Relaxed crystal structures

KLiO (P4/nmm), relaxed in HSE06:
{"group": "P4/nmm", "origin": 2, "cell": {"a": 5.509, "c": 3.524}, "sites": [["K", "2a", 0.75, 0.25, 0], ["Li", "2c", 0.25, 0.25, 0.3864], ["O", "2c", 0.25, 0.25, 0.8817]]}

RbLiO (Pnma), relaxed in HSE06:
{"group": "Pnma", "cell": {"a": 6.527, "b": 3.499, "c": 8.958}, "sites": [["Rb", "4c", 0.0064, 0.25, 0.1776], ["Li", "4c", 0.3989, 0.25, 1.0025], ["O", "4c", 0.1882, 0.25, 0.5447]]}

CsLiO (Pnma), relaxed in HSE06:
{"group": "Pnma", "cell": {"a": 6.816, "b": 3.591, "c": 9.587}, "sites": [["Cs", "4c", 0.0196, 0.25, 0.1741], ["Li", "4c", 0.4045, 0.25, 0.0008], ["O", "4c", 0.1851, 0.25, 0.5273]]}

RbLiO (Cmce), relaxed in HSE06:
{"group": "Cmce", "cell": {"a": 9.565, "b": 6.452, "c": 6.473}, "sites": [["Rb", "8d", 0.3293, 0, 0], ["Li", "8f", 0, 0.1231, 0.8762], ["O", "8f", 0, 0.1698, 0.168]]}

CsLiO (Cmce), relaxed in HSE06:
{"group": "Cmce", "cell": {"a": 13.888, "b": 6.377, "c": 6.378}, "sites": [["Cs", "8d", 0.3703, 0, 0], ["Li", "8f", 0, 0.1204, 0.8795], ["O", "8f", 0, 0.1724, 0.1723]]}

K6Li4O5 (P2221), relaxed in HSE06:
{"group": "P222_1", "cell": {"a": 12.278, "b": 6.357, "c": 6.371}, "sites": [["K", "2a", 0.1026, 0, 0], ["K", "2b", 0.9003, 0.5, 0], ["K", "2b", 0.1931, 0.5, 0], ["K", "2a", 0.8076, 0, 0], ["K", "2b", 0.4436, 0.5, 0], ["K", "2a", 0.555, 0, 0], ["Li", "4e", 0.3253, 0.124, 0.8745], ["Li", "4e", 0.3188, 0.3732, 0.3737], ["O", "4e", 0.3314, 0.1694, 0.1665], ["O", "4e", 0.3105, 0.3306, 0.6692], ["O", "2c", 0, 0.2459, 0.25]]}

Li2SrO2 (P-3m1), relaxed in HSE06:
{"group": "P-3m1", "cell": {"a": 3.495, "c": 5.628}, "sites": [["Sr", "1a", 0, 0, 0], ["Li", "2d", "1/3", "2/3", 0.6052], ["O", "2d", "1/3", "2/3", 0.2679]]}

RbLiO (P4/nmm), relaxed in HSE06:
{"group": "P4/nmm", "origin": 2, "cell": {"a": 3.531, "c": 8.199}, "sites": [["Li", "2a", 0.75, 0.25, 0], ["O", "2c", 0.25, 0.25, 0.1234], ["Rb", "2c", 0.25, 0.25, 0.7208]]}

KLiO (Pnma), relaxed in HSE06:
{"group": "Pnma", "cell": {"a": 6.267, "b": 3.437, "c": 8.417}, "sites": [["K", "4c", 0.0023, 0.25, 0.1787], ["Li", "4c", 0.3932, 0.25, 0.999], ["O", "4c", 0.1935, 0.25, 0.5538]]}

KLiO (C2/m), relaxed in HSE06:
{"group": "I2/m", "cell": {"a": 6.391, "b": 3.484, "c": 8.706, "beta": 80.69}, "sites": [["K", "4i", 0.2661, 0, 0.4174], ["Li", "4i", 0.6566, 0, 0.228], ["O", "4i", 0.9483, 0, 0.2589]]}

RbLiO (I41/acd), relaxed in HSE06:
{"group": "I4_1/acd", "origin": 2, "cell": {"a": 6.464, "c": 19.094}, "sites": [["Rb", "16d", 0, 0.25, 0.2896], ["Li", "16f", 0.3768, 0.6268, 0.125], ["O", "16f", 0.1691, 0.4191, 0.125]]}

RbLiO (P63/mmc), relaxed in HSE06:
{"group": "P6_3/mmc", "cell": {"a": 3.482, "c": 8.748}, "sites": [["Rb", "2a", 0, 0, 0], ["Li", "2c", "1/3", "2/3", 0.25], ["O", "2d", "1/3", "2/3", 0.75]]}

RbLiO (Pnma), relaxed in HSE06:
{"group": "Pnma", "cell": {"a": 9.899, "b": 3.549, "c": 6.118}, "sites": [["Rb", "4c", 0.161, 0.25, 0.0247], ["Li", "4c", 0.0341, 0.25, 0.5875], ["O", "4c", 0.4337, 0.25, 0.1829]]}
